Relaxed structures: Rb2AuBi

In Rb2AuBi, one Rb atom in 16 was replaced by K, Sr or Ba. All runs used one cell of 32 atoms, in which the atoms and the lattice relaxed.

Rb2AuBi (Cmcm), relaxed in r2SCAN:
{"group": "Cmcm", "cell": {"a": 11.199, "b": 7.993, "c": 7.125}, "sites": [["Au", "4a", 0, 0, 0], ["Bi", "4c", 0, 0.2611, 0.75], ["Rb", "8g", 0.1661, 0.3151, 0.25]]}

Rb2AuBi (Cmcm), relaxed in PBEsol:
{"group": "Cmcm", "cell": {"a": 11.082, "b": 7.961, "c": 6.948}, "sites": [["Au", "4a", 0, 0, 0], ["Bi", "4c", 0, 0.264, 0.75], ["Rb", "8g", 0.1674, 0.3181, 0.25]]}

K substituting for Rb in Rb2AuBi (Cmcm), 1 in 16, relaxed in r2SCAN:
32
Lattice="0.0769 7.9912 7.0953 -0.0769 -7.9912 7.0953 11.1669 0.1089 0" pbc="T T T"
Rb 3.623 -1.409 1.774
K 7.32 -1.433 1.774
Bi 5.593 1.96 1.774
Au 11.158 0.13 3.575
Au 5.652 4.038 3.572
Bi 0.001 -5.887 5.289
Rb 1.848 -2.496 5.327
Rb 9.303 -2.433 5.31
Bi 5.583 -1.862 5.289
Rb 3.806 1.524 5.335
Rb 7.525 1.511 5.318
Rb 1.925 5.495 5.316
Rb 9.38 5.559 5.333
Bi 0.078 2.104 5.354
Au 5.575 -3.953 7.071
Au -0.001 0 7.113
Au 5.648 4.057 7.145
Rb 1.771 -5.461 8.869
Rb 9.227 -5.397 8.869
Bi 11.12 -1.997 8.869
Rb 3.687 -1.448 8.869
Rb 7.4 -1.426 8.869
Bi 5.589 1.925 8.869
Rb 1.85 2.561 8.869
Rb 9.285 2.65 8.869
Bi 11.081 6.061 8.869
Au -0.001 0 10.625
Au 5.648 4.057 10.593
Bi 5.583 -1.862 12.449
Rb 3.806 1.524 12.403
Rb 7.525 1.511 12.42
Au 11.158 0.13 14.163

K substituting for Rb in Rb2AuBi (Cmcm), 1 in 16, relaxed in PBEsol:
32
Lattice="0.073 7.9686 6.9104 -0.073 -7.9686 6.9104 11.0522 0.1043 0" pbc="T T T"
K 7.276 -1.37 1.728
Rb 3.567 -1.343 1.728
Bi 5.539 1.974 1.728
Au 11.038 0.126 3.496
Au 5.596 4.038 3.514
Bi 0.007 -5.847 5.138
Bi 5.517 -1.847 5.091
Rb 1.836 -2.513 5.181
Rb 9.184 -2.462 5.17
Rb 3.757 1.499 5.201
Rb 7.466 1.471 5.189
Bi 0.08 2.122 5.227
Rb 1.909 5.456 5.184
Rb 9.257 5.506 5.195
Bi 5.59 6.121 5.274
Au 5.523 -3.931 6.852
Au 11.051 0.103 6.936
Au 5.586 4.042 7.035
Rb 1.765 -5.427 8.638
Rb 9.131 -5.363 8.638
Bi 11.001 -2.026 8.638
Rb 3.632 -1.445 8.638
Rb 7.336 -1.427 8.638
Bi 5.54 1.83 8.638
Rb 1.866 2.586 8.638
Rb 9.168 2.673 8.638
Bi 10.97 6.028 8.638
Au 5.586 4.042 10.241
Au 11.051 0.103 10.339
Rb 3.757 1.499 12.075
Rb 7.466 1.471 12.087
Au 11.038 0.126 13.779

K substituting for Rb in Rb2AuBi (Cmcm), 1 in 16, relaxed in HSE06:
32
Lattice="0.0443 8.0355 7.1002 -0.0443 -8.0355 7.1002 11.2633 0.0631 0" pbc="T T T"
Rb 3.678 -1.391 1.775
K 7.446 -1.413 1.775
Bi 5.644 1.969 1.775
Au 11.248 0.082 3.571
Au 5.681 4.043 3.58
Bi 0.001 -5.932 5.299
Rb 1.877 -2.553 5.327
Rb 9.363 -2.526 5.309
Bi 5.631 -1.907 5.282
Rb 3.792 1.478 5.34
Rb 7.574 1.458 5.32
Rb 1.922 5.482 5.323
Rb 9.408 5.509 5.341
Bi 0.045 2.103 5.351
Au 5.637 -3.993 7.071
Au 0.002 0.001 7.115
Au 5.678 4.05 7.155
Rb 1.838 -5.459 8.875
Rb 9.329 -5.421 8.875
Bi 11.241 -2.04 8.875
Rb 3.726 -1.446 8.875
Rb 7.505 -1.428 8.875
Bi 5.637 1.912 8.875
Rb 1.887 2.604 8.875
Rb 9.351 2.654 8.875
Bi 11.19 6.049 8.875
Au 0.002 0.001 10.636
Au 5.678 4.05 10.596
Rb 3.792 1.478 12.41
Rb 7.574 1.458 12.43
Bi 5.631 -1.907 12.469
Au 11.248 0.082 14.18

Sr substituting for Rb in Rb2AuBi (Cmcm), 1 in 16, relaxed in r2SCAN:
32
Lattice="0.3497 7.9209 7.2013 -0.3497 -7.9209 7.2013 11.1756 0.4956 0" pbc="T T T"
Bi 10.443 -1.485 1.8
Rb 3.046 -1.212 1.8
Sr 6.922 -1.071 1.8
Bi 5.619 2.209 1.8
Au 11.053 0.485 3.621
Au 5.94 4.207 3.719
Bi 5.65 -1.676 5.201
Rb 2.257 5.552 5.35
Bi 0.013 -5.906 5.405
Rb 9.342 -2.124 5.441
Rb 4.115 1.733 5.425
Bi 0.363 2.015 5.397
Rb 9.691 5.797 5.361
Rb 1.907 -2.368 5.452
Rb 7.798 1.739 5.461
Bi 6 6.245 5.601
Au 5.59 -3.713 7.083
Au 0.016 -0.008 7.211
Au 5.848 4.331 7.551
Rb 1.469 -5.395 9.002
Rb 8.906 -5.007 9.002
Bi 10.968 -1.573 9.002
Rb 3.566 -1.388 9.002
Rb 7.26 -1.258 9.002
Bi 5.546 1.972 9.002
Rb 1.797 2.554 9.002
Rb 9.203 2.913 9.002
Au 5.848 4.331 10.452
Au 0.016 -0.008 10.792
Rb 7.798 1.739 12.542
Rb 4.115 1.733 12.578
Au 11.053 0.485 14.382

Sr substituting for Rb in Rb2AuBi (Cmcm), 1 in 16, relaxed in PBEsol:
32
Lattice="0.2787 7.8964 7.0246 -0.2787 -7.8964 7.0246 11.0534 0.3992 0" pbc="T T T"
Bi 10.363 -1.563 1.756
Rb 3.048 -1.187 1.756
Sr 6.87 -1.142 1.756
Bi 5.581 2.118 1.756
Au 10.937 0.403 3.565
Au 5.829 4.143 3.624
Bi 5.556 -1.692 5.086
Bi 0.049 -5.84 5.243
Rb 2.145 5.49 5.224
Rb 9.473 5.664 5.235
Rb 1.866 -2.407 5.313
Rb 9.194 -2.233 5.302
Rb 7.697 1.626 5.3
Rb 4.017 1.67 5.287
Bi 0.328 2.056 5.293
Bi 5.834 6.204 5.451
Au 5.55 -3.753 6.913
Au 0.026 -0.013 7.038
Au 5.749 4.254 7.346
Rb 1.558 -5.354 8.781
Rb 8.894 -5.063 8.781
Bi 10.88 -1.696 8.781
Rb 3.542 -1.371 8.781
Rb 7.227 -1.295 8.781
Bi 5.529 1.903 8.781
Rb 1.834 2.576 8.781
Rb 9.131 2.848 8.781
Au 5.749 4.254 10.216
Au 0.026 -0.013 10.523
Rb 7.697 1.626 12.262
Rb 4.017 1.67 12.275
Au 10.937 0.403 13.996

Sr substituting for Rb in Rb2AuBi (Cmcm), 1 in 16, relaxed in HSE06:
32
Lattice="0.1919 8.0273 7.1306 -0.1919 -8.0273 7.1306 11.2457 0.2765 0" pbc="T T T"
Bi 10.656 -1.739 1.783
Sr 7.105 -1.262 1.783
Rb 3.181 -1.208 1.783
Bi 5.679 1.973 1.783
Au 11.121 0.281 3.591
Au 5.854 4.128 3.556
Bi 5.664 -1.866 5.247
Bi 0.027 -5.961 5.339
Rb 2.096 5.519 5.295
Rb 9.562 5.64 5.301
Rb 1.904 -2.508 5.4
Rb 9.37 -2.387 5.395
Rb 3.993 1.599 5.382
Rb 7.712 1.59 5.384
Bi 0.219 2.067 5.357
Bi 5.856 6.162 5.449
Au 5.662 -3.899 7.14
Au 0.047 -0.005 7.144
Au 5.785 4.292 7.449
Rb 1.711 -5.405 8.913
Rb 9.131 -5.213 8.913
Bi 11.181 -1.82 8.913
Rb 3.672 -1.35 8.913
Rb 7.457 -1.294 8.913
Bi 5.63 1.93 8.913
Rb 1.881 2.632 8.913
Rb 9.311 2.797 8.913
Au 5.785 4.292 10.378
Au 0.047 -0.005 10.682
Rb 3.993 1.599 12.445
Rb 7.712 1.59 12.443
Au 11.121 0.281 14.235

Ba substituting for Rb in Rb2AuBi (Cmcm), 1 in 16, relaxed in r2SCAN:
32
Lattice="0.3096 7.9898 7.1639 -0.3096 -7.9898 7.1639 11.1931 0.4391 0" pbc="T T T"
Rb 3.181 -1.297 1.791
Ba 7.07 -1.005 1.791
Au 11.044 0.402 3.559
Au 5.915 4.271 3.786
Bi 5.628 -1.659 5.124
Bi 0.291 2.002 5.337
Rb 2.183 5.59 5.343
Rb 9.631 5.758 5.326
Bi -0.018 -5.988 5.409
Rb 1.874 -2.4 5.403
Rb 9.322 -2.232 5.42
Rb 4.064 1.732 5.4
Rb 7.766 1.713 5.477
Bi 5.938 6.331 5.622
Au 5.605 -3.719 6.96
Au 11.18 0.414 7.16
Au 11.353 8.392 7.187
Au 5.897 4.311 7.495
Bi 5.332 -5.624 8.955
Rb 1.514 -5.468 8.955
Rb 9.007 -5.032 8.955
Bi 11.001 -1.651 8.955
Rb 3.594 -1.465 8.955
Rb 7.276 -1.301 8.955
Bi 5.561 1.954 8.955
Rb 1.797 2.488 8.955
Rb 9.223 2.88 8.955
Bi 10.96 6.316 8.955
Au 5.897 4.311 10.415
Au 11.18 0.414 10.75
Rb 7.766 1.713 12.433
Rb 4.064 1.732 12.51

Ba substituting for Rb in Rb2AuBi (Cmcm), 1 in 16, relaxed in PBEsol:
32
Lattice="0.2736 7.9521 6.9945 -0.2736 -7.9521 6.9945 11.071 0.3914 0" pbc="T T T"
Au 10.938 0.365 0.03
Rb 3.152 -1.236 1.749
Ba 7.005 -1.054 1.749
Au 10.938 0.365 3.467
Au 5.793 4.211 3.691
Bi 5.556 -1.658 5.022
Bi 0.283 2.026 5.21
Rb 2.133 5.515 5.225
Rb 9.476 5.677 5.203
Bi 0.009 -5.926 5.282
Rb 1.86 -2.437 5.267
Rb 9.202 -2.275 5.289
Rb 7.68 1.65 5.316
Rb 3.983 1.671 5.269
Bi 5.829 6.294 5.47
Au 5.519 -3.741 6.801
Au 0.009 -0.022 6.985
Au 5.812 4.265 7.304
Bi 5.321 -5.68 8.743
Rb 1.57 -5.389 8.743
Rb 8.946 -5.037 8.743
Bi 10.883 -1.703 8.743
Rb 3.533 -1.408 8.743
Rb 7.204 -1.314 8.743
Bi 5.52 1.915 8.743
Rb 1.813 2.517 8.743
Rb 9.135 2.832 8.743
Bi 10.822 6.224 8.743
Au 5.812 4.265 10.183
Au 0.009 -0.022 10.501
Rb 7.68 1.65 12.17
Rb 3.983 1.671 12.217

Ba substituting for Rb in Rb2AuBi (Cmcm), 1 in 16, relaxed in HSE06:
32
Lattice="0.1551 8.0521 7.136 -0.1551 -8.0521 7.136 11.2655 0.2233 0" pbc="T T T"
Rb 3.266 -1.238 1.784
Ba 7.2 -1.22 1.784
Au 11.136 0.203 3.558
Au 5.823 4.161 3.702
Bi 5.661 -1.826 5.159
Bi 0.17 2.057 5.324
Rb 2.059 5.516 5.327
Rb 9.533 5.604 5.296
Bi 0.015 -5.995 5.38
Rb 1.904 -2.536 5.377
Rb 9.378 -2.448 5.408
Rb 3.944 1.568 5.387
Rb 7.692 1.58 5.418
Bi 5.816 6.226 5.545
Au 5.668 -3.891 7.002
Au 0.04 -0.012 7.123
Au 11.291 8.256 7.146
Au 5.77 4.226 7.437
Bi 5.551 -5.898 8.92
Rb 1.742 -5.432 8.92
Rb 9.237 -5.24 8.92
Bi 11.214 -1.862 8.92
Rb 3.704 -1.446 8.92
Rb 7.463 -1.381 8.92
Bi 5.635 1.877 8.92
Rb 1.885 2.584 8.92
Rb 9.333 2.713 8.92
Bi 10.981 6.169 8.92
Au 5.77 4.226 10.403
Au 0.04 -0.012 10.717
Rb 7.692 1.58 12.422
Rb 3.944 1.568 12.453
